Relaxed structures from a DFT study of the reaction Ge (adatom) + In (top layer) → Ge (top layer) + In (adatom) (an adatom's exchange into the top layer) on clean InN(10-10)

They can include metastable forms and reference structures, such as a clean host or a free molecule. Learned potentials proposed many of the starting structures, and made any amorphous part.

A slab (GeH16In48N48), relaxed in r2SCAN+rVV10 with the first 48 atoms held:
113
Lattice="14.1508 0 0 0 11.4112 0 0 0 22.5" pbc="T T F"
H 0 5.147 6
H 3.538 5.147 6
H 7.075 5.147 6
H 10.613 5.147 6
H 0 10.852 6
H 3.538 10.852 6
H 7.075 10.852 6
H 10.613 10.852 6
H 0 2.487 6.701
H 3.538 2.487 6.701
H 7.075 2.487 6.701
H 10.613 2.487 6.701
H 0 8.193 6.701
H 3.538 8.193 6.701
H 7.075 8.193 6.701
H 10.613 8.193 6.701
In 0 0 7.658
In 3.538 0 7.658
In 7.075 0 7.658
In 10.613 0 7.658
N 0 2.165 7.658
N 3.538 2.165 7.658
N 7.075 2.165 7.658
N 10.613 2.165 7.658
In 0 5.706 7.658
In 3.538 5.706 7.658
In 7.075 5.706 7.658
In 10.613 5.706 7.658
N 0 7.87 7.658
N 3.538 7.87 7.658
N 7.075 7.87 7.658
N 10.613 7.87 7.658
In 1.769 2.853 8.68
In 5.307 2.853 8.68
In 8.844 2.853 8.68
In 12.382 2.853 8.68
N 1.769 5.018 8.68
N 5.307 5.018 8.68
N 8.844 5.018 8.68
N 12.382 5.018 8.68
In 1.769 8.558 8.68
In 5.307 8.558 8.68
In 8.844 8.558 8.68
In 12.382 8.558 8.68
N 1.769 10.723 8.68
N 5.307 10.723 8.68
N 8.844 10.723 8.68
N 12.382 10.723 8.68
N 1.794 2.136 10.714
N 5.307 2.125 10.689
N 8.819 2.136 10.714
N 12.382 2.134 10.713
In 12.382 5.65 10.741
In 1.759 5.655 10.73
In 5.306 5.661 10.725
In 8.854 5.655 10.73
N 1.766 7.84 10.707
N 5.306 7.84 10.702
N 8.848 7.839 10.706
N 12.382 7.835 10.707
In 1.773 11.37 10.735
In 5.306 11.368 10.721
In 8.841 11.37 10.735
In 12.382 11.365 10.741
In 0.015 2.841 11.701
In 10.598 2.841 11.701
In 3.579 2.869 11.721
In 7.034 2.869 11.721
N 3.532 5.019 11.74
N 7.081 5.019 11.74
In 3.537 8.525 11.7
In 7.076 8.524 11.7
In 10.615 8.552 11.701
In 14.149 8.553 11.701
N 0 4.996 11.771
N 10.614 4.996 11.771
N 0.006 10.707 11.774
N 3.552 10.686 11.772
N 7.061 10.685 11.77
N 10.607 10.707 11.774
In 3.531 0.018 13.822
In 7.082 0.016 13.817
N 0.03 2.116 13.797
N 10.583 2.116 13.796
N 3.69 2.176 13.806
N 6.922 2.175 13.806
N 0.011 7.817 13.789
N 3.563 7.775 13.803
N 7.051 7.775 13.803
N 10.602 7.817 13.79
In 3.566 5.587 13.86
In 7.047 5.587 13.86
In 0.012 5.652 13.887
In 10.601 5.652 13.888
In 0.008 11.37 13.891
In 10.605 11.37 13.891
In 1.834 2.981 14.539
In 8.778 2.98 14.537
In 12.382 2.987 14.544
In 1.787 8.694 14.541
In 5.307 8.693 14.533
In 8.826 8.696 14.541
In 12.382 8.694 14.548
N 5.307 4.646 14.562
Ge 5.306 2.832 14.809
N 1.787 5.004 14.817
N 8.826 5.003 14.817
N 12.382 5.011 14.812
N 1.808 10.725 14.811
N 8.804 10.726 14.811
N 12.382 10.718 14.819
N 5.307 10.734 14.869
In 5.335 0.474 16.827
